Relaxed structures: I4/mcm W5Si3(100) on R-3c AlF3(01-12)

1 cell of W5Si3(100) on 2 of AlF3(01-12), with [001] along [01-1-1]; the film is strained by +1.5% and −0.1% in the plane and −0.3% along its normal. The learned potential PET-MAD placed the film on the substrate, for up to three pairs of terminations. DFT then relaxed up to 6 Å on each side of the interface, with the rest of the substrate held and the rest of the film rigid, and the same atoms of each slab alone.

The interface (24 Al, 72 F, 18 Si and 30 W atoms), relaxed in r2SCAN+rVV10:
144
Lattice="0 4.9969 0 -9.5902 0 0 0 0 50.4" pbc="T T F"
F -5.279 1.122 6.683
F -0.484 1.122 6.683
F -8.485 4.502 8.009
F -3.69 4.502 8.009
F -8.072 2.048 8.064
F -3.277 2.048 8.064
Al -9.556 0.986 8.265
Al -4.761 0.986 8.265
Al -7.197 3.463 8.614
Al -2.402 3.463 8.614
F -6.164 4.879 8.727
F -1.369 4.879 8.727
F -5.74 2.482 8.776
F -0.945 2.482 8.776
F -9.123 0.884 10.119
F -4.327 0.884 10.119
F -7.738 3.39 10.258
F -2.943 3.39 10.258
F -6.238 1.811 11.56
F -1.443 1.811 11.56
F -5.755 4.304 11.556
F -0.96 4.304 11.556
Al -9.583 0.793 11.879
Al -4.788 0.793 11.879
Al -7.188 3.288 11.958
Al -2.393 3.288 11.958
F -8.634 2.273 12.276
F -3.839 2.273 12.276
F -8.149 4.771 12.276
F -3.354 4.771 12.276
F -5.28 0.692 13.655
F -0.484 0.692 13.655
F -6.708 3.191 13.655
F -1.913 3.191 13.655
F -8.149 1.61 15.034
F -3.354 1.61 15.034
F -8.634 4.108 15.034
F -3.839 4.108 15.034
Al -4.795 0.593 15.383
Al 0 0.593 15.383
Al -7.193 3.092 15.383
Al -2.398 3.092 15.383
F -5.752 2.075 15.733
F -0.957 2.075 15.733
F -6.236 4.573 15.733
F -1.441 4.573 15.733
F -9.106 0.494 17.112
F -4.311 0.494 17.112
F -7.677 2.993 17.112
F -2.882 2.993 17.112
F -6.236 1.412 18.491
F -1.441 1.412 18.491
F -5.752 3.911 18.491
F -0.957 3.911 18.491
Al -4.795 0.395 18.84
Al 0 0.395 18.84
Al -7.193 2.894 18.84
Al -2.398 2.894 18.84
F -8.634 1.877 19.19
F -3.839 1.877 19.19
F -8.149 4.376 19.19
F -3.354 4.376 19.19
F -5.28 0.297 20.569
F -0.484 0.297 20.569
F -6.708 2.795 20.569
F -1.913 2.795 20.569
F -8.138 1.22 21.911
F -8.641 3.704 21.916
F -3.36 1.225 21.997
F -3.833 3.724 21.988
Al -9.581 0.204 22.247
Al -4.804 0.203 22.338
Al -7.197 2.703 22.293
Al -2.394 2.703 22.343
F -6.262 4.188 22.649
F -5.768 1.69 22.668
F -0.935 1.682 22.651
F -1.416 4.187 22.659
F -9.009 0.113 23.936
F -7.711 2.625 24.041
F -4.397 0.103 24.086
F -2.836 2.621 24.083
F -1.463 0.987 25.413
F -0.964 3.578 25.406
F -6.295 1.045 25.503
F -5.846 3.585 25.533
Al -0.01 0.035 25.558
Al -7.28 2.529 25.783
Al -4.825 0.043 25.883
Al -2.399 2.525 25.893
F -8.743 1.472 26.093
F -3.884 1.535 26.104
F -3.38 4.029 26.144
F -8.294 4.014 26.161
F -6.966 2.408 27.484
F -1.818 2.416 27.474
W -5.798 2.323 29.135
W -4.563 4.839 29.318
Si -3.452 2.343 29.933
Si -6.938 4.835 29.987
W -7.698 2.335 30.987
W -2.55 4.832 31.002
Si -0.339 1.088 31.343
Si -0.338 3.585 31.336
W -5.163 1.083 31.682
W -5.167 3.582 31.68
W -2.473 2.338 32.3
W -7.83 4.832 32.341
Si -6.785 2.335 33.274
Si -3.538 4.834 33.258
W -9.286 2.337 33.699
W -1.043 4.836 33.7
W -4.409 2.338 34.246
W -5.903 4.835 34.271
Si -1.965 2.337 34.788
Si -8.358 4.831 34.801
W -7.303 2.333 35.672
W -3.021 4.841 35.675
Si -5.164 1.086 36.395
W -0.362 1.088 36.393
Si -5.163 3.585 36.393
W -0.368 3.585 36.396
W -3.023 2.34 37.113
W -7.303 4.831 37.117
Si -8.349 2.331 37.997
Si -1.973 4.842 37.995
W -5.901 2.336 38.514
W -4.423 4.835 38.511
W -1.028 2.336 39.105
W -9.296 4.835 39.108
Si -3.527 2.335 39.512
Si -6.793 4.831 39.516
W -7.834 2.336 40.452
W -2.487 4.836 40.453
W -5.161 1.086 41.1
W -5.157 3.585 41.101
Si -0.364 1.085 41.455
Si -0.367 3.582 41.451
W -2.576 2.333 41.808
W -7.742 4.83 41.81
Si -6.962 2.33 42.835
Si -3.359 4.831 42.83
W -4.537 2.344 43.47
W -5.777 4.84 43.471

The strained slab of I4/mcm W5Si3(100) alone (18 Si and 30 W atoms), relaxed in r2SCAN+rVV10:
48
Lattice="0 4.9969 0 -9.5902 0 0 0 0 28" pbc="T T F"
W -6.167 2.409 6.96
W -4.751 4.908 6.96
Si -3.702 2.41 7.452
Si -7.217 4.908 7.45
W -8.07 2.41 8.603
W -2.848 4.908 8.604
Si -0.664 1.16 8.953
Si -0.664 3.659 8.954
W -5.459 1.16 9.249
W -5.459 3.659 9.249
W -2.815 2.41 9.926
W -8.103 4.908 9.925
Si -7.083 2.409 10.864
Si -3.835 4.908 10.865
W -0.011 2.409 11.314
W -1.317 4.909 11.316
W -4.717 2.41 11.868
W -6.201 4.908 11.868
Si -2.271 2.409 12.396
Si -8.647 4.903 12.396
W -7.601 2.405 13.277
W -3.319 4.913 13.28
Si -5.462 1.158 14.001
W -0.66 1.16 13.998
Si -5.461 3.657 13.998
W -0.665 3.657 14.002
W -3.321 2.412 14.719
W -7.601 4.903 14.723
Si -8.647 2.403 15.602
Si -2.271 4.914 15.6
W -6.199 2.409 16.12
W -4.721 4.907 16.116
W -1.325 2.408 16.71
W -0.004 4.908 16.714
Si -3.825 2.407 17.117
Si -7.091 4.903 17.121
W -8.132 2.408 18.057
W -2.785 4.908 18.058
W -5.459 1.158 18.706
W -5.455 3.658 18.707
Si -0.662 1.157 19.061
Si -0.664 3.654 19.057
W -2.874 2.405 19.413
W -8.04 4.903 19.416
Si -7.259 2.402 20.44
Si -3.656 4.903 20.436
W -4.835 2.416 21.076
W -6.075 4.912 21.077
